Relaxed structures: NaLiZnO2

In NaLiZnO2, one Zn atom in 9 was replaced by Al, Cu or In. All runs used one cell of 45 atoms, in which the atoms and the lattice relaxed.

NaLiZnO2 (P3m1), relaxed in r2SCAN+D4:
{"group": "P3m1", "cell": {"a": 3.262, "c": 5.752}, "sites": [["Li", "1c", "2/3", "1/3", 0.3091], ["Na", "1a", 0, 0, 0.9998], ["O", "1b", "1/3", "2/3", 0.2612], ["O", "1c", "2/3", "1/3", 0.72], ["Zn", "1b", "1/3", "2/3", 0.6006]]}

NaLiZnO2 (P3m1), relaxed in CAM-B3LYP:
{"group": "P3m1", "cell": {"a": 3.264, "c": 5.776}, "sites": [["Li", "1c", "2/3", "1/3", 0.3068], ["Na", "1a", 0, 0, 0.0023], ["O", "1b", "1/3", "2/3", 0.2625], ["O", "1c", "2/3", "1/3", 0.7178], ["Zn", "1b", "1/3", "2/3", 0.6014]]}

Al substituting for Zn in NaLiZnO2 (P3m1), 1 in 9, relaxed in r2SCAN:
{"group": "R3m", "cell": {"a": 9.834, "c": 17.434}, "sites": [["Al", "3a", 0, 0, 0.9762], ["Li", "9b", 0.1049, 0.5524, 0.5488], ["Li", "9b", 0.1105, 0.221, 0.547], ["Li", "9b", 0.1109, 0.2219, 0.2153], ["Na", "9b", 0.2203, 0.1101, 0.4446], ["Na", "9b", 0.2214, 0.4428, 0.7789], ["Na", "9b", 0.2218, 0.4436, 0.445], ["O", "3a", 0, 0, 0.1975], ["O", "3a", 0, 0, 0.5323], ["O", "3a", 0, 0, 0.8751], ["O", "9b", 0.1002, 0.2005, 0.0098], ["O", "9b", 0.1106, 0.5553, 0.0172], ["O", "9b", 0.111, 0.5555, 0.353], ["O", "18c", 0.0005, 0.3337, 0.1982], ["Zn", "3a", 0, 0, 0.3108], ["Zn", "3a", 0, 0, 0.6454], ["Zn", "18c", 0.0002, 0.3301, 0.6444]]}

Al substituting for Zn in NaLiZnO2 (P3m1), 1 in 9, relaxed in PBEsol:
{"group": "R3m", "cell": {"a": 9.836, "c": 17.516}, "sites": [["Al", "3a", 0, 0, 0.9761], ["Li", "9b", 0.1047, 0.5524, 0.5494], ["Li", "9b", 0.1105, 0.221, 0.5476], ["Li", "9b", 0.1109, 0.2219, 0.2159], ["Na", "9b", 0.2205, 0.1103, 0.4445], ["Na", "9b", 0.2213, 0.4426, 0.7791], ["Na", "9b", 0.2217, 0.4435, 0.4449], ["O", "3a", 0, 0, 0.1977], ["O", "3a", 0, 0, 0.5325], ["O", "3a", 0, 0, 0.8751], ["O", "9b", 0.1007, 0.2015, 0.0098], ["O", "9b", 0.1105, 0.5553, 0.0167], ["O", "9b", 0.1111, 0.5555, 0.3526], ["O", "18c", 0.0005, 0.3337, 0.1984], ["Zn", "3a", 0, 0, 0.3104], ["Zn", "3a", 0, 0, 0.6449], ["Zn", "18c", 0.0003, 0.33, 0.644]]}

Al substituting for Zn in NaLiZnO2 (P3m1), 1 in 9, relaxed in r2SCAN+D4:
{"group": "R3m", "cell": {"a": 9.807, "c": 17.366}, "sites": [["Al", "3a", 0, 0, 0.3098], ["Li", "9b", 0.1048, 0.5524, 0.882], ["Li", "9b", 0.1105, 0.221, 0.8799], ["Li", "9b", 0.1109, 0.2219, 0.5483], ["Na", "9b", 0.2205, 0.1103, 0.7778], ["Na", "9b", 0.2213, 0.4427, 0.1122], ["Na", "9b", 0.2219, 0.4438, 0.7784], ["O", "3a", 0, 0, 0.2083], ["O", "3a", 0, 0, 0.5306], ["O", "3a", 0, 0, 0.8654], ["O", "9b", 0.1003, 0.2007, 0.3436], ["O", "9b", 0.1106, 0.5553, 0.3509], ["O", "9b", 0.1111, 0.5555, 0.6868], ["O", "18c", 0.0005, 0.3337, 0.5313], ["Zn", "3a", 0, 0, 0.6442], ["Zn", "3a", 0, 0, 0.9787], ["Zn", "18c", 0.0001, 0.33, 0.9779]]}

Al substituting for Zn in NaLiZnO2 (P3m1), 1 in 9, relaxed in HSE06:
{"group": "R3m", "cell": {"a": 9.853, "c": 17.562}, "sites": [["Al", "3a", 0, 0, 0.3089], ["Li", "9b", 0.105, 0.5525, 0.8822], ["Li", "9b", 0.1106, 0.2213, 0.8805], ["Li", "9b", 0.1109, 0.2218, 0.5481], ["Na", "9b", 0.2189, 0.1095, 0.7791], ["Na", "9b", 0.2214, 0.4428, 0.1126], ["Na", "9b", 0.2215, 0.443, 0.7788], ["O", "3a", 0, 0, 0.2085], ["O", "3a", 0, 0, 0.5311], ["O", "3a", 0, 0, 0.8665], ["O", "9b", 0.0999, 0.1998, 0.3419], ["O", "9b", 0.1103, 0.5551, 0.3501], ["O", "9b", 0.1107, 0.5553, 0.6854], ["O", "18c", 0.0005, 0.3337, 0.532], ["Zn", "3a", 0, 0, 0.6441], ["Zn", "3a", 0, 0, 0.9788], ["Zn", "18c", 0.0031, 0.3363, 0.6443]]}

Cu substituting for Zn in NaLiZnO2 (P3m1), 1 in 9, spin-polarized, relaxed in r2SCAN:
{"group": "R3m", "cell": {"a": 9.836, "c": 17.237}, "sites": [["Cu", "3a", 0, 0, 0.978], ["Li", "9b", 0.1097, 0.5548, 0.5504], ["Li", "9b", 0.1109, 0.2218, 0.5474], ["Li", "9b", 0.1111, 0.5556, 0.8806], ["Na", "9b", 0.2218, 0.4435, 0.7772], ["Na", "9b", 0.2218, 0.4436, 0.4451], ["Na", "9b", 0.2219, 0.111, 0.4439], ["O", "3a", 0, 0, 0.1975], ["O", "3a", 0, 0, 0.5314], ["O", "3a", 0, 0, 0.868], ["O", "9b", 0.1077, 0.5538, 0.6822], ["O", "9b", 0.1107, 0.2214, 0.6845], ["O", "9b", 0.111, 0.222, 0.3506], ["O", "18c", 0, 0.333, 0.5312], ["Zn", "3a", 0, 0, 0.311], ["Zn", "3a", 0, 0, 0.6447], ["Zn", "18c", 0.0014, 0.3341, 0.3113]]}

Cu substituting for Zn in NaLiZnO2 (P3m1), 1 in 9, spin-polarized, relaxed in PBEsol:
{"group": "R3m", "cell": {"a": 9.842, "c": 17.302}, "sites": [["Cu", "3a", 0, 0, 0.978], ["Li", "9b", 0.1102, 0.5551, 0.5513], ["Li", "9b", 0.1109, 0.2217, 0.5482], ["Li", "9b", 0.1111, 0.2222, 0.2146], ["Na", "9b", 0.2216, 0.4432, 0.4452], ["Na", "9b", 0.2218, 0.1109, 0.444], ["Na", "9b", 0.2218, 0.4436, 0.7771], ["O", "3a", 0, 0, 0.1976], ["O", "3a", 0, 0, 0.5316], ["O", "3a", 0, 0, 0.8682], ["O", "9b", 0.1078, 0.5539, 0.6815], ["O", "9b", 0.1107, 0.2215, 0.6842], ["O", "9b", 0.111, 0.222, 0.3502], ["O", "18c", 0, 0.333, 0.5313], ["Zn", "3a", 0, 0, 0.3105], ["Zn", "3a", 0, 0, 0.6443], ["Zn", "18c", 0.0015, 0.3341, 0.3109]]}

Cu substituting for Zn in NaLiZnO2 (P3m1), 1 in 9, spin-polarized, relaxed in r2SCAN+D4:
{"group": "R3m", "cell": {"a": 9.81, "c": 17.174}, "sites": [["Cu", "3a", 0, 0, 0.9778], ["Li", "9b", 0.1095, 0.5547, 0.5502], ["Li", "9b", 0.1109, 0.2218, 0.5471], ["Li", "9b", 0.1111, 0.2222, 0.2137], ["Na", "9b", 0.2218, 0.4436, 0.7771], ["Na", "9b", 0.2218, 0.4436, 0.4451], ["Na", "9b", 0.222, 0.111, 0.4439], ["O", "3a", 0, 0, 0.1973], ["O", "3a", 0, 0, 0.5312], ["O", "3a", 0, 0, 0.8679], ["O", "9b", 0.1077, 0.5538, 0.6826], ["O", "9b", 0.1107, 0.2214, 0.685], ["O", "9b", 0.111, 0.222, 0.351], ["O", "18c", 0, 0.333, 0.5311], ["Zn", "3a", 0, 0, 0.3111], ["Zn", "3a", 0, 0, 0.6447], ["Zn", "18c", 0.0015, 0.3342, 0.3114]]}

Cu substituting for Zn in NaLiZnO2 (P3m1), 1 in 9, spin-polarized, relaxed in CAM-B3LYP:
{"group": "R3m", "cell": {"a": 9.812, "c": 17.261}, "sites": [["Cu", "3a", 0, 0, 0.9775], ["Li", "9b", 0.1092, 0.5546, 0.549], ["Li", "9b", 0.1109, 0.2217, 0.5464], ["Li", "9b", 0.111, 0.5555, 0.8797], ["Na", "9b", 0.2217, 0.4434, 0.7781], ["Na", "9b", 0.2218, 0.4436, 0.4458], ["Na", "9b", 0.2221, 0.111, 0.4447], ["O", "3a", 0, 0, 0.1978], ["O", "3a", 0, 0, 0.5318], ["O", "3a", 0, 0, 0.8686], ["O", "9b", 0.1084, 0.5542, 0.6821], ["O", "9b", 0.1108, 0.2215, 0.6842], ["O", "9b", 0.111, 0.222, 0.3502], ["O", "18c", 0.0001, 0.333, 0.5315], ["Zn", "3a", 0, 0, 0.3113], ["Zn", "3a", 0, 0, 0.6451], ["Zn", "18c", 0.0011, 0.334, 0.3117]]}

Cu substituting for Zn in NaLiZnO2 (P3m1), 1 in 9, spin-polarized, relaxed in HSE06:
{"group": "R3m", "cell": {"a": 9.853, "c": 17.364}, "sites": [["Cu", "3a", 0, 0, 0.3104], ["Li", "9b", 0.1093, 0.5547, 0.8832], ["Li", "9b", 0.1109, 0.2217, 0.8807], ["Li", "9b", 0.111, 0.5555, 0.2139], ["Na", "9b", 0.2217, 0.4435, 0.1113], ["Na", "9b", 0.2218, 0.4436, 0.779], ["Na", "9b", 0.2221, 0.111, 0.7779], ["O", "3a", 0, 0, 0.2021], ["O", "3a", 0, 0, 0.5313], ["O", "3a", 0, 0, 0.8652], ["O", "9b", 0.1084, 0.5542, 0.0151], ["O", "9b", 0.1108, 0.2215, 0.0171], ["O", "9b", 0.111, 0.222, 0.6831], ["O", "18c", 0.0001, 0.333, 0.865], ["Zn", "3a", 0, 0, 0.6442], ["Zn", "3a", 0, 0, 0.9779], ["Zn", "18c", 0.0011, 0.334, 0.6446]]}

In substituting for Zn in NaLiZnO2 (P3m1), 1 in 9, relaxed in r2SCAN:
{"group": "R3m", "cell": {"a": 9.9, "c": 17.537}, "sites": [["In", "3a", 0, 0, 0.9805], ["Li", "9b", 0.1051, 0.5526, 0.5432], ["Li", "9b", 0.111, 0.2219, 0.214], ["Li", "9b", 0.1111, 0.2222, 0.5492], ["Na", "9b", 0.2193, 0.1096, 0.4451], ["Na", "9b", 0.22, 0.44, 0.78], ["Na", "9b", 0.2202, 0.4404, 0.4427], ["O", "3a", 0, 0, 0.198], ["O", "3a", 0, 0, 0.5329], ["O", "3a", 0, 0, 0.861], ["O", "9b", 0.0998, 0.5499, 0.6878], ["O", "9b", 0.1107, 0.5554, 0.3499], ["O", "9b", 0.1107, 0.2214, 0.3497], ["O", "18c", 0.0005, 0.3338, 0.5322], ["Zn", "3a", 0, 0, 0.3106], ["Zn", "3a", 0, 0, 0.6452], ["Zn", "18c", 0.003, 0.3334, 0.311]]}

In substituting for Zn in NaLiZnO2 (P3m1), 1 in 9, relaxed in PBEsol:
{"group": "R3m", "cell": {"a": 9.905, "c": 17.609}, "sites": [["In", "3a", 0, 0, 0.9804], ["Li", "9b", 0.1046, 0.5523, 0.5446], ["Li", "9b", 0.1109, 0.2218, 0.2146], ["Li", "9b", 0.1111, 0.2221, 0.5496], ["Na", "9b", 0.2194, 0.1097, 0.4449], ["Na", "9b", 0.2198, 0.4396, 0.78], ["Na", "9b", 0.2204, 0.4407, 0.4429], ["O", "3a", 0, 0, 0.198], ["O", "3a", 0, 0, 0.5329], ["O", "3a", 0, 0, 0.8618], ["O", "9b", 0.0997, 0.5499, 0.687], ["O", "9b", 0.1107, 0.2214, 0.3493], ["O", "9b", 0.1108, 0.5554, 0.3495], ["O", "18c", 0.0005, 0.3337, 0.5323], ["Zn", "3a", 0, 0, 0.31], ["Zn", "3a", 0, 0, 0.6446], ["Zn", "18c", 0.0035, 0.3338, 0.3105]]}

In substituting for Zn in NaLiZnO2 (P3m1), 1 in 9, relaxed in r2SCAN+D4:
{"group": "R3m", "cell": {"a": 9.871, "c": 17.475}, "sites": [["In", "3a", 0, 0, 0.3136], ["Li", "9b", 0.1053, 0.5527, 0.8759], ["Li", "9b", 0.111, 0.222, 0.547], ["Li", "9b", 0.1111, 0.2222, 0.8824], ["Na", "9b", 0.2191, 0.1095, 0.7785], ["Na", "9b", 0.2201, 0.4401, 0.7759], ["Na", "9b", 0.2201, 0.4402, 0.1132], ["O", "3a", 0, 0, 0.1937], ["O", "3a", 0, 0, 0.5312], ["O", "3a", 0, 0, 0.8662], ["O", "9b", 0.0999, 0.5499, 0.0219], ["O", "9b", 0.1106, 0.5553, 0.6836], ["O", "9b", 0.1107, 0.2214, 0.6835], ["O", "18c", 0.0005, 0.3338, 0.8654], ["Zn", "3a", 0, 0, 0.644], ["Zn", "3a", 0, 0, 0.9787], ["Zn", "18c", 0.0001, 0.3362, 0.3111]]}

In substituting for Zn in NaLiZnO2 (P3m1), 1 in 9, relaxed in HSE06:
{"group": "R3m", "cell": {"a": 9.922, "c": 17.655}, "sites": [["In", "3a", 0, 0, 0.9803], ["Li", "9b", 0.1047, 0.5524, 0.5435], ["Li", "9b", 0.1109, 0.2218, 0.2141], ["Li", "9b", 0.1111, 0.2222, 0.5488], ["Na", "9b", 0.22, 0.11, 0.4455], ["Na", "9b", 0.2201, 0.4403, 0.7808], ["Na", "9b", 0.2203, 0.4406, 0.4434], ["O", "3a", 0, 0, 0.1986], ["O", "3a", 0, 0, 0.533], ["O", "3a", 0, 0, 0.8621], ["O", "9b", 0.1008, 0.5504, 0.6865], ["O", "9b", 0.1109, 0.2217, 0.3489], ["O", "9b", 0.1111, 0.5555, 0.3491], ["O", "18c", 0.0001, 0.3329, 0.8659], ["Zn", "3a", 0, 0, 0.3107], ["Zn", "3a", 0, 0, 0.6449], ["Zn", "18c", 0.0032, 0.3338, 0.3109]]}
